Relaxed structures from a DFT study of interstitial H in amorphous In-Ga oxide (In:Ga = 1:5)

They can include metastable forms and reference structures, such as a clean host or a free molecule. Learned potentials proposed many of the starting structures, and made any amorphous part.

A periodic cell (Ga60HIn12O108, charge +1), relaxed in HSE06:
181
Lattice="12.9808 0 0 0 12.9808 0 0 0 12.9808" pbc="T T T"
Ga 1.041 10.458 0.047
O 6.317 9.825 0.106
O 12.775 11.83 0.085
O 10.532 8.276 0.39
Ga 0.708 7.386 0.606
O 8.387 0.715 0.673
O 4.573 2.098 0.748
O 2.524 7.39 0.781
O 0.267 1.71 0.917
O 2.076 3.588 0.874
O 12.281 4.304 0.903
O 9.147 10.865 0.989
O 7.706 3.82 1.11
Ga 5.941 6.268 1.062
Ga 12.604 0.083 1.423
Ga 3.903 3.713 1.403
In 10.755 6.474 1.567
O 5.197 7.883 1.59
Ga 5.097 0.375 1.736
Ga 7.673 2.068 1.696
In 10.809 2.807 1.652
Ga 10.004 9.409 1.682
O 10.868 0.607 1.801
O 1.459 10.396 1.788
Ga 9.355 12.543 1.803
Ga 5.804 9.76 1.884
O 7.549 6.289 1.976
O 4.82 5.219 2.122
O 12.757 6.929 2.084
Ga 0.676 3.447 2.206
Ga 3.469 8.062 2.241
O 5.987 11.709 2.264
O 4.005 9.862 2.418
O 10.116 4.79 2.525
O 3.459 12.935 2.591
O 6.36 1.375 2.736
Ga 2.819 11.193 2.819
Ga 8.132 4.68 2.876
O 9.839 7.987 2.948
O 11.027 10.462 2.851
O 8.977 2.55 2.992
O 0.233 12.538 3.037
O 12.002 2.956 3.331
O 3.652 3.188 3.26
O 7.093 9.578 3.277
O 1.096 4.882 3.436
O 1.373 2.16 3.536
O 8.729 12.143 3.532
In 7.733 7.58 3.645
In 0.058 10.481 3.63
O 2.547 7.546 3.732
H 10.569 10.177 3.672
Ga 7.017 11.448 3.741
Ga 3.031 1.387 3.795
O 6.564 3.959 3.838
Ga 0.805 6.868 3.765
Ga 5.196 5.226 3.946
O 12.668 8.453 4.212
In 12.689 1.104 4.348
O 1.985 10.546 4.34
In 11.205 4.58 4.391
O 8.509 5.736 4.352
Ga 6.253 2.266 4.478
Ga 2.439 4.054 4.464
O 5.865 6.886 4.454
Ga 10.915 8.085 4.596
Ga 9.313 2.067 4.741
O 10.658 0.896 4.95
O 4.679 1.416 4.891
O 3.753 5.262 5.116
O 2.673 0.046 5.168
O 9.975 9.552 5.222
In 10.064 11.908 5.184
O 12.102 11.53 5.297
O 6.243 12.057 5.34
O 7.718 1.564 5.438
O 10.966 6.419 5.359
O 1.049 6.316 5.591
O 9.724 3.667 5.651
Ga 4.466 12.624 5.671
In 2.973 7.135 5.939
O 8.057 7.743 5.941
O 2.449 2.919 5.987
Ga 2.253 10.446 6.13
O 12.244 3.993 6.217
Ga 6.245 7.236 6.236
O 0.304 1.186 6.313
In 8.933 5.771 6.338
O 4.01 10.862 6.307
O 5.931 3.026 6.503
Ga 8.593 9.426 6.546
Ga 4.132 2.568 6.689
O 1.684 8.794 6.695
O 8.8 11.366 6.7
Ga 1.964 0.477 6.842
O 4.707 8.052 6.757
Ga 0.042 5.552 6.875
O 6.772 9.778 6.961
Ga 12.569 11.588 7.053
Ga 6.978 11.692 7.08
O 6.874 5.75 7.157
O 1.396 11.698 7.229
O 4.075 0.701 7.303
Ga 7.515 1.989 7.285
Ga 0.594 2.736 7.335
Ga 10.63 3.417 7.341
Ga 4.931 9.767 7.56
O 9.432 1.954 7.667
O 12.095 9.895 7.739
Ga 0.253 8.472 7.831
O 1.059 4.421 8.003
Ga 5.925 4.424 8.017
O 10.12 5.13 8.011
O 12.313 6.827 7.996
O 7.06 0.364 8.059
O 4.121 3.855 8.107
O 2.776 6.591 8.107
O 11.32 12.447 8.071
O 9.231 9.1 8.297
O 1.774 1.582 8.402
O 11.978 2.627 8.396
O 5.576 11.36 8.415
O 7.169 3.196 8.69
Ga 2.682 4.851 8.692
Ga 10.198 0.737 8.827
O 3.553 9.482 8.919
In 10.44 10.682 8.866
Ga 4.593 12.83 8.869
Ga 11.097 6.107 9.354
Ga 2.804 7.869 9.39
O 9.147 12.283 9.535
O 0.993 8.452 9.556
O 2.957 12.328 9.585
Ga 8.23 8.473 9.668
O 5.724 5.275 9.779
Ga 7.307 12.944 9.925
Ga 1.766 0.696 10.03
O 6.524 7.997 9.958
Ga 11.966 2.828 10.214
O 8.893 6.765 10.206
O 5.437 0.477 10.335
Ga 3.021 10.637 10.302
O 10.537 1.714 10.378
Ga 7.069 2.963 10.486
O 11.595 4.719 10.535
O 2.823 4.862 10.515
O 0.059 0.483 10.552
Ga 7.122 6.145 10.648
O 11.414 7.558 10.571
O 11.665 10.513 10.618
Ga 12.725 8.944 10.835
O 7.923 1.422 10.949
Ga 4.555 4.508 11.009
O 3.491 7.526 11.076
O 5.358 2.895 11.175
O 7.837 4.443 11.229
O 9.066 9.171 11.166
O 7.222 11.568 11.16
O 1.511 10.612 11.289
O 0.379 3.132 11.393
O 4.45 10.322 11.377
Ga 12.099 12.181 11.376
O 2.685 1.426 11.542
Ga 9.93 7.541 11.731
In 5.355 8.444 11.684
Ga 9.494 1.276 11.943
Ga 4.577 1.359 11.928
In 9.041 11.047 11.903
O 10.377 12.614 12.036
Ga 12.664 4.706 12.121
Ga 2.751 6.167 12.145
O 0.856 6.123 12.213
Ga 5.737 11.337 12.186
O 6.376 6.698 12.291
Ga 1.477 2.299 12.643
Ga 8.854 4.38 12.714
O 4.145 5.072 12.725
O 9.87 5.896 12.731
O 0.145 8.856 12.652
O 9.963 2.884 12.75
O 5.01 12.797 12.931

A periodic cell (Ga60HIn12O108, charge -1), relaxed in r2SCAN:
181
Lattice="12.9808 0 0 0 12.9808 0 0 0 12.9808" pbc="T T T"
Ga 1.041 10.55 0.028
O 6.34 9.835 0.087
O 12.707 11.862 0.098
H 1.756 0.588 0.314
O 10.62 8.285 0.441
O 8.362 0.66 0.64
Ga 0.746 7.427 0.586
O 4.547 2.096 0.737
O 2.562 7.379 0.773
O 2.007 3.514 0.892
O 12.156 4.587 0.874
O 12.835 1.984 1.047
O 9.131 10.778 1.009
O 7.631 3.786 1.101
Ga 5.921 6.228 1.056
Ga 12.58 0.167 1.415
Ga 3.838 3.702 1.392
In 10.879 6.386 1.5
O 5.195 7.884 1.51
In 10.841 2.787 1.641
Ga 5.07 0.387 1.7
Ga 7.682 2.02 1.684
O 10.809 0.562 1.84
Ga 10.171 9.438 1.801
O 1.497 10.37 1.75
Ga 9.349 12.462 1.782
Ga 5.819 9.75 1.865
O 7.497 6.249 2.023
O 4.755 5.231 2.126
O 12.823 7.042 2.098
Ga 3.485 8.053 2.242
O 5.971 11.704 2.205
Ga 0.642 3.423 2.26
O 10.042 4.761 2.462
O 4.028 9.848 2.456
O 3.483 12.921 2.628
O 6.337 1.365 2.726
Ga 2.816 11.184 2.815
Ga 8.113 4.637 2.878
O 11.034 10.62 2.882
O 8.942 2.527 3.007
O 9.903 7.934 2.981
O 0.316 12.577 2.975
O 3.627 3.18 3.26
O 7.077 9.567 3.289
O 11.95 3.01 3.406
O 1.132 4.901 3.395
In 0.019 10.482 3.547
O 8.632 12.188 3.487
O 1.33 2.144 3.559
In 7.804 7.57 3.65
O 2.581 7.532 3.747
Ga 6.965 11.454 3.716
Ga 2.994 1.383 3.787
O 6.545 3.968 3.847
Ga 0.82 6.874 3.765
Ga 5.185 5.242 3.941
O 12.721 8.449 4.267
O 1.955 10.526 4.313
In 12.63 1.051 4.35
In 11.02 4.587 4.393
O 8.594 5.685 4.372
O 5.891 6.891 4.437
Ga 6.229 2.262 4.457
Ga 2.429 4.077 4.47
Ga 10.964 8.08 4.6
Ga 9.306 1.921 4.729
In 10.153 11.569 4.843
O 10.615 0.715 4.906
O 4.646 1.431 4.893
O 3.765 5.259 5.14
O 2.63 0.049 5.169
O 12.207 11.555 5.283
O 6.192 12.056 5.311
O 7.669 1.538 5.43
O 11.028 6.404 5.424
O 10.031 9.441 5.368
O 1.046 6.276 5.59
O 9.659 3.561 5.673
Ga 4.428 12.624 5.661
O 8.045 7.726 5.95
O 2.413 2.943 5.986
In 2.95 7.139 5.956
Ga 2.199 10.455 6.108
O 12.186 3.974 6.226
Ga 6.227 7.259 6.226
O 0.259 1.187 6.319
O 3.969 10.861 6.291
In 8.893 5.754 6.392
O 5.902 3.05 6.498
Ga 8.588 9.423 6.563
O 8.811 11.358 6.553
Ga 4.104 2.575 6.674
O 1.661 8.795 6.705
Ga 1.927 0.487 6.847
Ga 12.894 5.592 6.832
O 4.69 8.068 6.755
O 6.757 9.774 6.937
Ga 7.016 11.703 7.017
Ga 12.555 11.639 7.051
O 6.831 5.763 7.168
O 4.062 0.711 7.289
Ga 7.511 1.992 7.262
Ga 0.558 2.772 7.306
Ga 10.616 3.38 7.348
O 1.394 11.704 7.257
Ga 4.916 9.792 7.544
O 9.417 1.93 7.687
O 12.088 9.922 7.734
Ga 0.221 8.481 7.838
O 7.044 0.364 8.02
Ga 5.886 4.419 8.012
O 0.999 4.469 7.983
O 10.093 5.091 8.027
O 12.251 6.852 8.024
O 4.079 3.846 8.118
O 2.778 6.608 8.114
O 11.407 12.474 8.191
O 9.213 9.115 8.321
O 1.763 1.629 8.364
O 11.971 2.6 8.421
O 5.585 11.367 8.388
O 7.171 3.208 8.664
Ga 2.628 4.859 8.675
Ga 10.214 0.746 8.844
In 10.441 10.7 8.848
Ga 4.612 12.847 8.845
O 3.536 9.508 8.909
Ga 11.017 6.094 9.407
Ga 2.796 7.893 9.394
O 9.129 12.281 9.476
O 0.981 8.477 9.566
O 2.971 12.368 9.565
Ga 8.234 8.447 9.677
O 5.705 5.263 9.774
Ga 7.319 12.922 9.891
Ga 1.817 0.788 10.017
O 6.526 7.96 9.964
O 8.933 6.735 10.144
O 5.473 0.484 10.306
Ga 12.017 2.777 10.255
Ga 3.017 10.681 10.292
O 10.54 1.712 10.407
Ga 7.109 2.951 10.46
O 11.635 4.702 10.533
O 2.808 4.889 10.498
O 0.097 0.53 10.56
Ga 7.135 6.113 10.629
O 11.401 7.549 10.626
O 11.637 10.508 10.637
Ga 12.692 8.933 10.844
O 7.939 1.401 10.917
Ga 4.527 4.458 10.987
O 3.499 7.541 11.073
O 7.236 11.543 11.134
O 5.434 2.91 11.21
O 7.888 4.433 11.183
O 9.013 9.118 11.219
O 2.811 1.711 11.296
O 1.502 10.745 11.271
Ga 12.115 12.201 11.349
O 4.447 10.319 11.366
O 0.373 3.059 11.51
In 5.364 8.427 11.715
Ga 9.922 7.565 11.803
Ga 4.567 1.382 11.881
In 9.044 11.007 11.943
Ga 9.48 1.262 11.96
O 10.368 12.599 12.002
Ga 12.725 4.703 12.116
Ga 2.763 6.164 12.125
O 0.881 6.166 12.173
Ga 5.741 11.346 12.162
O 6.396 6.653 12.287
O 0.208 8.904 12.625
Ga 8.808 4.378 12.741
O 4.13 5.036 12.716
Ga 1.477 2.059 12.755
O 9.915 2.884 12.767
O 9.718 5.954 12.756
O 4.983 12.805 12.889

A periodic cell (Ga60HIn12O108, charge -1), relaxed in HSE06:
181
Lattice="12.9808 0 0 0 12.9808 0 0 0 12.9808" pbc="T T T"
Ga 1.024 10.543 0.031
O 6.304 9.827 0.093
O 12.709 11.874 0.09
H 1.718 0.597 0.293
O 10.63 8.28 0.448
O 8.357 0.659 0.639
Ga 0.743 7.411 0.589
O 4.539 2.092 0.738
O 12.034 4.64 0.779
O 2.558 7.387 0.769
O 1.998 3.499 0.922
O 9.147 10.782 1.006
O 12.84 2.007 1.07
O 7.652 3.789 1.117
Ga 5.926 6.244 1.073
Ga 12.571 0.181 1.408
Ga 3.837 3.697 1.393
In 10.861 6.381 1.49
In 10.867 2.833 1.627
O 5.193 7.881 1.559
Ga 5.068 0.387 1.703
Ga 7.702 2.025 1.688
O 10.801 0.584 1.796
Ga 10.169 9.435 1.801
O 1.481 10.388 1.752
Ga 9.352 12.471 1.778
Ga 5.801 9.749 1.877
O 7.494 6.25 2.034
O 4.768 5.216 2.12
O 12.829 6.99 2.095
Ga 3.472 8.059 2.241
O 5.959 11.7 2.216
Ga 0.709 3.332 2.34
O 4.006 9.852 2.442
O 10.061 4.778 2.512
O 3.483 12.921 2.633
O 6.345 1.369 2.712
Ga 2.804 11.191 2.809
Ga 8.124 4.64 2.889
O 11.031 10.605 2.889
O 8.957 2.533 3.005
O 9.88 7.944 2.975
O 0.269 12.566 2.971
O 3.605 3.171 3.261
O 7.065 9.566 3.29
O 11.971 2.999 3.403
O 1.138 4.86 3.43
In 0.01 10.483 3.549
O 8.635 12.169 3.474
O 1.332 2.06 3.587
In 7.791 7.573 3.648
O 2.571 7.531 3.742
Ga 6.965 11.449 3.714
Ga 3.016 1.375 3.814
O 6.542 3.959 3.842
Ga 0.816 6.872 3.763
Ga 5.208 5.253 3.933
O 12.706 8.444 4.234
O 1.94 10.546 4.311
In 12.615 1.017 4.361
Ga 6.245 2.253 4.45
In 11.075 4.574 4.405
O 8.538 5.697 4.384
O 5.893 6.9 4.44
Ga 2.473 4.099 4.493
Ga 10.952 8.079 4.58
Ga 9.319 1.928 4.723
In 10.146 11.555 4.836
O 10.607 0.7 4.883
O 4.668 1.422 4.895
O 3.787 5.289 5.131
O 2.656 0.043 5.191
O 12.192 11.55 5.288
O 6.194 12.044 5.314
O 7.685 1.55 5.427
O 11.003 6.403 5.387
O 10.035 9.434 5.374
O 1.053 6.291 5.589
O 9.694 3.561 5.656
Ga 4.443 12.622 5.682
In 2.953 7.158 5.948
O 2.454 2.939 5.975
O 8.042 7.735 5.959
Ga 2.198 10.467 6.101
O 12.199 3.993 6.242
Ga 6.231 7.252 6.227
O 0.266 1.204 6.312
O 3.966 10.856 6.29
In 8.905 5.773 6.371
O 5.921 3.039 6.507
O 8.8 11.35 6.524
Ga 8.592 9.425 6.57
Ga 4.128 2.567 6.683
O 4.694 8.069 6.746
O 1.657 8.806 6.698
Ga 1.921 0.489 6.842
Ga 12.94 5.586 6.851
O 6.761 9.774 6.965
Ga 7.019 11.698 7.018
Ga 12.543 11.624 7.053
O 6.841 5.761 7.162
O 1.38 11.709 7.242
O 4.08 0.716 7.3
Ga 7.515 1.986 7.263
Ga 0.554 2.767 7.32
Ga 10.614 3.397 7.347
Ga 4.916 9.794 7.539
O 9.423 1.942 7.689
O 12.087 9.918 7.745
Ga 0.224 8.483 7.835
O 7.062 0.355 8.021
Ga 5.91 4.419 8.014
O 1.037 4.458 7.971
O 10.083 5.11 8.006
O 12.261 6.849 8.014
O 4.102 3.86 8.104
O 2.775 6.618 8.104
O 11.393 12.469 8.182
O 9.211 9.141 8.335
O 1.761 1.618 8.36
O 11.969 2.623 8.421
O 5.577 11.376 8.375
O 7.174 3.197 8.67
Ga 2.66 4.869 8.662
Ga 10.201 0.741 8.841
O 3.537 9.506 8.91
In 10.452 10.701 8.868
Ga 4.611 12.845 8.854
Ga 11.007 6.105 9.39
Ga 2.794 7.895 9.39
O 9.126 12.275 9.467
O 0.978 8.469 9.561
O 2.971 12.366 9.571
Ga 8.249 8.446 9.686
O 5.719 5.257 9.781
Ga 7.321 12.924 9.896
Ga 1.815 0.784 10.018
O 6.546 7.96 9.986
O 8.934 6.737 10.146
O 5.476 0.482 10.308
Ga 11.998 2.788 10.251
Ga 3.022 10.68 10.292
O 10.546 1.701 10.405
Ga 7.103 2.952 10.463
O 11.628 4.711 10.501
O 2.827 4.903 10.479
O 0.101 0.512 10.554
Ga 7.133 6.118 10.646
O 11.398 7.547 10.624
O 11.66 10.506 10.629
Ga 12.699 8.925 10.846
O 7.947 1.406 10.908
Ga 4.533 4.46 10.992
O 3.501 7.545 11.067
O 5.427 2.906 11.205
O 7.872 4.433 11.196
O 9.026 9.126 11.223
O 7.239 11.556 11.154
O 2.803 1.706 11.299
O 4.468 10.324 11.339
O 1.522 10.713 11.286
Ga 12.11 12.2 11.348
O 0.35 3.068 11.507
In 5.361 8.435 11.697
Ga 9.927 7.57 11.809
Ga 4.559 1.384 11.886
Ga 9.477 1.257 11.963
In 9.031 11.006 11.956
O 10.355 12.587 11.98
Ga 12.706 4.726 12.082
Ga 2.766 6.17 12.118
O 0.891 6.16 12.173
Ga 5.737 11.348 12.167
O 6.349 6.653 12.292
O 0.206 8.89 12.629
Ga 1.461 2.08 12.749
Ga 8.804 4.379 12.743
O 4.096 5.015 12.714
O 9.895 2.876 12.774
O 9.637 5.992 12.778
O 4.983 12.807 12.891

A periodic cell (Ga60HIn12O108, charge -1), relaxed in r2SCAN:
181
Lattice="12.9808 0 0 0 12.9808 0 0 0 12.9808" pbc="T T T"
O 6.427 10.049 0.026
O 12.553 11.73 0.126
O 10.672 8.279 0.493
O 12.026 4.627 0.634
Ga 0.815 7.383 0.629
O 8.233 0.661 0.689
O 0.11 1.795 0.819
O 4.632 2.175 0.767
O 2.628 7.296 0.791
O 2.042 3.586 0.943
O 7.591 3.84 1.12
Ga 6.029 6.294 1.076
O 5.258 7.991 1.337
O 9.061 10.702 1.28
Ga 12.534 0.097 1.361
Ga 3.921 3.786 1.416
In 10.945 2.858 1.49
In 10.904 6.368 1.48
O 10.8 0.647 1.692
Ga 7.672 2.074 1.71
O 1.561 10.43 1.705
Ga 5.145 0.393 1.768
Ga 5.9 9.854 1.835
Ga 9.334 12.507 1.75
Ga 10.258 9.421 1.885
O 7.559 6.306 2.092
O 12.871 6.937 2.108
O 4.822 5.348 2.158
Ga 3.563 8.068 2.205
O 6.04 11.752 2.279
Ga 0.819 3.368 2.396
O 10.075 4.729 2.398
O 4.104 9.866 2.425
O 3.514 12.953 2.618
O 6.333 1.448 2.779
Ga 2.886 11.196 2.788
Ga 8.162 4.643 2.877
O 11.11 10.641 2.919
O 0.292 12.566 2.921
O 8.951 2.555 3.002
O 10.008 7.932 3.06
O 12.057 3.03 3.239
O 3.648 3.215 3.248
O 7.132 9.596 3.29
O 1.259 4.893 3.417
O 1.364 2.016 3.54
In 0.111 10.488 3.523
O 8.692 12.291 3.517
O 2.645 7.547 3.708
In 7.937 7.612 3.705
Ga 3.06 1.412 3.82
Ga 0.884 6.872 3.763
Ga 7.067 11.459 3.764
O 6.595 4.058 3.895
Ga 5.311 5.411 3.985
O 12.82 8.475 4.221
In 10.991 4.548 4.341
O 2.039 10.549 4.305
In 12.669 0.981 4.359
O 8.78 5.644 4.359
Ga 6.226 2.347 4.496
Ga 2.586 4.197 4.516
O 6.029 7.038 4.494
Ga 9.281 1.849 4.681
Ga 11.087 8.084 4.665
In 10.231 11.545 4.814
O 10.649 0.705 4.877
O 4.674 1.439 4.904
O 2.657 0.061 5.186
O 3.89 5.356 5.165
O 11.307 6.359 5.347
O 12.299 11.592 5.269
O 6.182 12.011 5.327
O 7.65 1.536 5.451
O 10.206 9.47 5.479
O 9.672 3.478 5.613
O 1.107 6.257 5.579
Ga 4.439 12.626 5.669
O 2.479 2.986 5.93
O 8.29 7.691 5.909
In 2.932 7.172 5.987
Ga 2.208 10.463 6.118
O 12.187 3.949 6.17
O 0.305 1.238 6.312
Ga 6.311 7.554 6.299
O 3.97 10.882 6.338
In 8.748 5.657 6.391
O 8.655 11.285 6.378
O 5.901 3.117 6.475
Ga 8.676 9.393 6.615
Ga 4.113 2.584 6.712
Ga 12.764 5.669 6.712
O 1.613 8.823 6.724
Ga 1.935 0.5 6.843
O 4.588 8.075 6.756
O 6.733 9.333 6.971
Ga 7.047 11.858 6.998
Ga 12.57 11.582 7.056
O 6.767 5.894 7.155
O 4.149 0.716 7.299
Ga 7.506 2.071 7.264
Ga 0.544 2.831 7.268
Ga 10.618 3.345 7.278
O 1.411 11.726 7.27
Ga 4.912 9.758 7.539
O 9.38 1.959 7.714
O 12.115 9.937 7.833
O 0.947 4.517 7.939
O 10.05 5.048 7.904
Ga 0.212 8.469 7.904
Ga 5.843 4.524 7.983
O 12.171 6.873 8.022
O 6.912 0.477 8.052
O 4.063 3.889 8.114
O 11.408 12.494 8.098
O 2.759 6.625 8.153
O 1.906 1.734 8.296
O 5.73 11.314 8.278
O 11.933 2.55 8.376
O 9.218 9.26 8.409
O 7.166 3.319 8.628
Ga 2.569 4.875 8.665
Ga 10.255 0.765 8.811
Ga 4.747 12.812 8.807
O 3.534 9.541 8.93
In 10.542 10.755 9.055
O 9.088 12.34 9.254
Ga 10.815 6.047 9.356
Ga 2.831 7.901 9.431
O 3.048 12.407 9.509
O 0.992 8.433 9.628
Ga 8.218 8.458 9.667
O 5.684 5.292 9.771
Ga 2.003 0.895 9.943
Ga 7.407 12.889 9.869
O 8.931 6.697 9.963
O 6.513 7.96 9.992
Ga 12.024 2.711 10.222
H 12.696 0.159 10.251
Ga 2.972 10.716 10.286
O 0.242 0.985 10.418
Ga 7.089 2.961 10.406
O 11.444 4.615 10.415
O 5.443 0.233 10.451
O 10.583 1.566 10.486
O 2.799 4.85 10.497
Ga 7.13 6.137 10.6
O 11.421 7.257 10.781
O 11.426 10.039 10.845
O 7.885 1.4 10.898
Ga 12.664 8.66 10.923
O 7.18 11.385 10.91
O 5.335 2.814 11.012
Ga 4.531 4.45 10.955
O 3.553 7.513 11.091
O 7.819 4.43 11.186
O 1.511 10.963 11.283
O 0.409 3.331 11.358
O 8.832 8.93 11.361
O 4.363 10.293 11.42
Ga 11.623 11.86 11.467
O 2.72 1.561 11.562
In 5.39 8.451 11.787
Ga 12.566 4.912 11.895
Ga 9.924 7.55 11.871
Ga 5.623 11.514 11.89
Ga 9.392 1.145 11.984
Ga 4.583 1.412 12.001
Ga 2.783 6.139 12.114
O 0.895 6.212 12.131
O 9.893 12.324 12.156
O 6.437 6.652 12.29
In 8.502 10.697 12.311
Ga 1.402 2.427 12.61
O 0.343 8.856 12.637
Ga 8.765 4.361 12.729
O 4.14 4.971 12.706
O 9.803 2.815 12.751
O 9.591 5.977 12.79
Ga 1.025 10.564 12.965
O 4.984 12.825 12.961

A periodic cell (Ga60HIn12O108, charge -1), relaxed in HSE06:
181
Lattice="12.9808 0 0 0 12.9808 0 0 0 12.9808" pbc="T T T"
O 6.419 10.026 0.041
O 12.535 11.718 0.095
O 10.685 8.265 0.518
O 11.965 4.67 0.553
Ga 0.818 7.353 0.639
O 8.224 0.663 0.699
O 0.059 1.765 0.759
O 4.61 2.166 0.764
O 2.63 7.298 0.792
O 2.013 3.554 0.965
O 7.606 3.837 1.129
Ga 6.044 6.306 1.105
Ga 12.496 0.079 1.329
O 9.065 10.694 1.27
In 11.019 2.873 1.435
Ga 3.91 3.777 1.406
O 5.267 7.982 1.403
In 10.895 6.358 1.475
O 10.782 0.658 1.691
Ga 7.688 2.077 1.717
O 1.541 10.458 1.706
Ga 9.327 12.505 1.739
Ga 5.142 0.389 1.772
Ga 10.25 9.417 1.892
Ga 5.892 9.843 1.852
O 7.563 6.29 2.124
O 12.876 6.882 2.109
O 4.839 5.324 2.15
Ga 3.555 8.075 2.206
O 6.032 11.744 2.288
O 10.097 4.721 2.404
O 4.082 9.875 2.399
Ga 0.869 3.37 2.463
O 3.519 12.954 2.632
O 6.329 1.454 2.765
Ga 2.876 11.204 2.782
Ga 8.179 4.618 2.893
O 11.103 10.626 2.927
O 0.246 12.566 2.898
O 8.919 2.581 3.032
O 9.989 7.942 3.068
O 12.082 3.055 3.206
O 3.628 3.211 3.238
O 7.124 9.589 3.3
O 1.361 1.968 3.537
O 1.288 4.893 3.46
In 0.105 10.504 3.517
O 8.691 12.261 3.506
O 2.636 7.561 3.705
In 7.941 7.604 3.718
Ga 3.069 1.416 3.838
Ga 0.878 6.887 3.77
Ga 7.063 11.449 3.769
O 6.596 4.053 3.907
Ga 5.331 5.414 3.977
O 12.81 8.491 4.176
In 12.654 0.965 4.341
In 10.995 4.543 4.338
O 2.027 10.579 4.305
O 8.794 5.63 4.373
Ga 6.247 2.335 4.489
Ga 2.632 4.212 4.532
O 6.057 7.025 4.51
Ga 9.286 1.849 4.686
Ga 11.088 8.096 4.653
O 10.643 0.692 4.837
In 10.225 11.532 4.809
O 4.693 1.444 4.908
O 2.678 0.073 5.201
O 3.908 5.388 5.155
O 11.346 6.365 5.296
O 12.288 11.587 5.258
O 6.176 12.005 5.332
O 7.659 1.535 5.459
O 10.219 9.466 5.5
O 9.701 3.462 5.605
O 1.107 6.305 5.585
Ga 4.447 12.636 5.69
O 2.527 2.977 5.911
O 8.302 7.695 5.913
In 2.927 7.197 5.982
Ga 2.201 10.484 6.118
O 12.186 3.974 6.169
O 0.306 1.278 6.276
Ga 6.309 7.551 6.312
O 8.623 11.261 6.339
In 8.732 5.666 6.39
O 3.961 10.895 6.353
O 5.925 3.115 6.493
Ga 8.685 9.389 6.64
Ga 4.143 2.578 6.717
Ga 12.764 5.688 6.696
O 4.582 8.102 6.714
O 1.605 8.848 6.729
Ga 1.912 0.521 6.823
O 6.74 9.286 7.032
Ga 12.549 11.579 7.046
Ga 7.057 11.885 6.997
O 6.769 5.893 7.161
O 1.385 11.752 7.248
O 4.177 0.727 7.31
Ga 7.508 2.077 7.274
Ga 0.532 2.848 7.263
Ga 10.617 3.354 7.277
Ga 4.916 9.764 7.534
O 9.379 1.976 7.723
O 0.977 4.53 7.899
O 10.041 5.062 7.875
Ga 0.211 8.479 7.912
O 12.127 9.952 7.86
Ga 5.858 4.521 7.998
O 12.164 6.882 8.012
O 11.314 12.495 7.984
O 6.927 0.481 8.055
O 4.077 3.901 8.102
O 2.783 6.643 8.144
O 1.904 1.732 8.279
O 5.737 11.323 8.262
O 11.94 2.573 8.363
O 9.228 9.302 8.436
O 7.166 3.315 8.648
Ga 2.588 4.892 8.639
Ga 10.224 0.75 8.811
Ga 4.748 12.808 8.811
O 3.542 9.541 8.938
In 10.581 10.783 9.096
Ga 10.799 6.041 9.347
O 9.061 12.336 9.261
Ga 2.829 7.907 9.431
O 3.05 12.411 9.517
O 0.986 8.407 9.634
Ga 8.248 8.452 9.675
O 5.698 5.283 9.79
Ga 2 0.901 9.93
O 8.948 6.694 9.947
Ga 7.394 12.898 9.889
O 6.548 7.945 10.015
H 12.691 0.17 10.249
Ga 12.022 2.698 10.208
Ga 2.993 10.72 10.295
O 5.448 0.248 10.44
O 0.239 0.995 10.382
Ga 7.084 2.969 10.425
O 11.444 4.603 10.369
O 10.572 1.571 10.471
O 2.809 4.874 10.467
Ga 7.135 6.137 10.625
O 11.442 7.193 10.823
O 7.885 1.41 10.906
Ga 12.666 8.623 10.941
O 11.387 9.943 10.882
O 5.331 2.818 11.028
Ga 4.522 4.447 10.953
O 7.183 11.413 10.962
O 3.563 7.522 11.088
O 7.82 4.435 11.205
O 0.394 3.338 11.348
O 1.544 10.92 11.304
O 8.811 8.902 11.393
O 4.398 10.29 11.401
Ga 11.61 11.831 11.415
O 2.703 1.57 11.554
Ga 12.558 4.939 11.837
In 5.404 8.452 11.766
Ga 9.948 7.558 11.891
Ga 5.636 11.497 11.94
Ga 9.393 1.137 11.984
Ga 4.566 1.412 12.001
O 0.91 6.202 12.131
Ga 2.789 6.151 12.103
O 9.888 12.324 12.184
O 6.394 6.648 12.306
In 8.526 10.69 12.305
Ga 1.371 2.428 12.605
Ga 8.774 4.36 12.744
O 4.09 4.942 12.699
O 0.351 8.828 12.653
O 9.796 2.805 12.763
O 9.54 6.003 12.81
Ga 0.998 10.549 12.967
O 4.978 12.829 12.961
